Relaxed structures from a DFT study of AlHCl2 adsorbed on Al-terminated RuAl(100)

They can include metastable forms and reference structures, such as a clean host or a free molecule. Learned potentials proposed many of the starting structures, and made any amorphous part.

A slab (Al49Cl2HRu36), relaxed in rev-vdW-DF2 with the first 48 atoms held:
88
Lattice="10.7907 0 0 -4.1503 9.9606 0 0 0 25" pbc="T T F"
Al 0 0 6
Al 4.15 0.83 6
Al 8.3 1.66 6
Al 1.66 2.49 6
Al 5.81 3.32 6
Al -0.83 4.15 6
Al 3.32 4.98 6
Al 7.471 5.81 6
Al 0.83 6.64 6
Al 4.98 7.471 6
Al -1.66 8.3 6
Al 2.49 9.131 6
Ru 2.075 0.415 7.496
Ru 6.225 1.245 7.496
Ru -0.415 2.075 7.496
Ru 3.735 2.905 7.496
Ru 7.886 3.735 7.496
Ru 1.245 4.565 7.496
Ru 5.395 5.395 7.496
Ru -1.245 6.225 7.496
Ru 2.905 7.056 7.496
Ru 7.055 7.886 7.496
Ru 0.415 8.716 7.496
Ru 4.565 9.546 7.496
Al 0 0 8.993
Al 4.15 0.83 8.993
Al 8.3 1.66 8.993
Al 1.66 2.49 8.993
Al 5.81 3.32 8.993
Al -0.83 4.15 8.993
Al 3.32 4.98 8.993
Al 7.471 5.81 8.993
Al 0.83 6.64 8.993
Al 4.98 7.471 8.993
Al -1.66 8.3 8.993
Al 2.49 9.131 8.993
Ru 2.075 0.415 10.489
Ru 6.225 1.245 10.489
Ru -0.415 2.075 10.489
Ru 3.735 2.905 10.489
Ru 7.886 3.735 10.489
Ru 1.245 4.565 10.489
Ru 5.395 5.395 10.489
Ru -1.245 6.225 10.489
Ru 2.905 7.056 10.489
Ru 7.055 7.886 10.489
Ru 0.415 8.716 10.489
Ru 4.565 9.546 10.489
Al 4.154 0.827 11.956
Al 8.3 1.649 11.963
Al 1.662 2.492 11.956
Al 5.808 3.334 11.963
Al -0.828 4.15 11.956
Al 3.317 5.011 12.001
Al 7.452 5.804 11.959
Al 0.862 6.645 11.988
Al 4.951 7.466 12.011
Al -1.649 8.303 11.952
Al 2.503 9.104 12.002
Al 6.629 9.959 11.962
Ru 2.075 0.413 13.507
Ru 6.223 1.261 13.508
Ru -0.415 2.078 13.495
Ru 3.735 2.894 13.506
Ru 7.891 3.733 13.515
Ru 1.253 4.567 13.512
Ru 5.372 5.408 13.541
Ru -1.262 6.219 13.492
Ru 7.084 7.891 13.493
Ru 0.429 8.715 13.508
Ru 4.554 9.528 13.546
Ru 2.923 7.06 13.953
Al -0.003 0.011 14.772
Al 4.141 0.827 14.772
Al 8.312 1.655 14.777
Al 1.649 2.483 14.773
Al 5.814 3.334 14.776
Al -0.819 4.145 14.777
Al 7.458 5.799 14.773
Al 0.709 6.614 14.804
Al -1.642 8.308 14.772
Al 3.323 4.82 14.905
Al 5.196 7.515 14.927
Al 2.436 9.284 14.905
Al 3.209 7.117 16.43
H 4.888 7.452 16.682
Cl 3.087 5.169 17.494
Cl 2.347 8.87 17.492

A slab (Al49Cl2HRu36), relaxed in rev-vdW-DF2 with the first 48 atoms held:
88
Lattice="10.7907 0 0 -4.1503 9.9606 0 0 0 25" pbc="T T F"
Al 0 0 6
Al 4.15 0.83 6
Al 8.3 1.66 6
Al 1.66 2.49 6
Al 5.81 3.32 6
Al -0.83 4.15 6
Al 3.32 4.98 6
Al 7.471 5.81 6
Al 0.83 6.64 6
Al 4.98 7.471 6
Al -1.66 8.3 6
Al 2.49 9.131 6
Ru 2.075 0.415 7.496
Ru 6.225 1.245 7.496
Ru -0.415 2.075 7.496
Ru 3.735 2.905 7.496
Ru 7.886 3.735 7.496
Ru 1.245 4.565 7.496
Ru 5.395 5.395 7.496
Ru -1.245 6.225 7.496
Ru 2.905 7.056 7.496
Ru 7.055 7.886 7.496
Ru 0.415 8.716 7.496
Ru 4.565 9.546 7.496
Al 0 0 8.993
Al 4.15 0.83 8.993
Al 8.3 1.66 8.993
Al 1.66 2.49 8.993
Al 5.81 3.32 8.993
Al -0.83 4.15 8.993
Al 3.32 4.98 8.993
Al 7.471 5.81 8.993
Al 0.83 6.64 8.993
Al 4.98 7.471 8.993
Al -1.66 8.3 8.993
Al 2.49 9.131 8.993
Ru 2.075 0.415 10.489
Ru 6.225 1.245 10.489
Ru -0.415 2.075 10.489
Ru 3.735 2.905 10.489
Ru 7.886 3.735 10.489
Ru 1.245 4.565 10.489
Ru 5.395 5.395 10.489
Ru -1.245 6.225 10.489
Ru 2.905 7.056 10.489
Ru 7.055 7.886 10.489
Ru 0.415 8.716 10.489
Ru 4.565 9.546 10.489
Al 4.148 0.836 11.958
Al 8.299 1.664 11.953
Al 1.664 2.495 11.957
Al 5.8 3.351 11.992
Al -0.835 4.151 11.953
Al 3.35 4.99 12.012
Al 7.438 5.808 11.992
Al 0.852 6.646 11.962
Al 4.982 7.439 12.012
Al -1.666 8.3 11.958
Al 2.494 9.108 11.962
Al 6.637 9.955 11.957
Ru 2.075 0.415 13.495
Ru 6.227 1.222 13.488
Ru -0.421 2.079 13.499
Ru 3.735 2.925 13.522
Ru 7.874 3.743 13.507
Ru 1.231 4.564 13.511
Ru -1.223 6.233 13.488
Ru 7.037 7.878 13.522
Ru 0.408 8.72 13.521
Ru 4.562 9.559 13.511
Ru 2.934 7.036 13.55
Ru 5.377 5.407 14.056
Al 0.01 0.012 14.764
Al 4.138 0.844 14.775
Al 8.305 1.668 14.775
Al 1.653 2.477 14.764
Al 5.84 3.166 14.825
Al -0.836 4.143 14.775
Al 7.624 5.842 14.825
Al 0.845 6.655 14.772
Al -1.678 8.307 14.775
Al 2.483 9.111 14.772
Al 3.138 4.933 14.968
Al 4.954 7.656 14.967
Al 5.358 5.419 16.597
Cl 3.244 4.787 17.346
Cl 5.13 7.614 17.346
H 6.384 4.733 17.62
